Relaxed crystal structures

Hf3Ti2Sb3 (P63/mcm), relaxed in r2SCAN:
{"group": "P6_3/mcm", "cell": {"a": 8.219, "c": 5.516}, "sites": [["Hf", "6g", 0.238, 0, 0.25], ["Ti", "4d", "1/3", "2/3", 0], ["Sb", "6g", 0.6016, 0, 0.25]]}

HfTiRh2 (P4/mmm), relaxed in r2SCAN:
{"group": "P4/mmm", "cell": {"a": 3.018, "c": 6.976}, "sites": [["Hf", "1a", 0, 0, 0], ["Ti", "1b", 0, 0, 0.5], ["Rh", "2h", 0.5, 0.5, 0.2778]]}
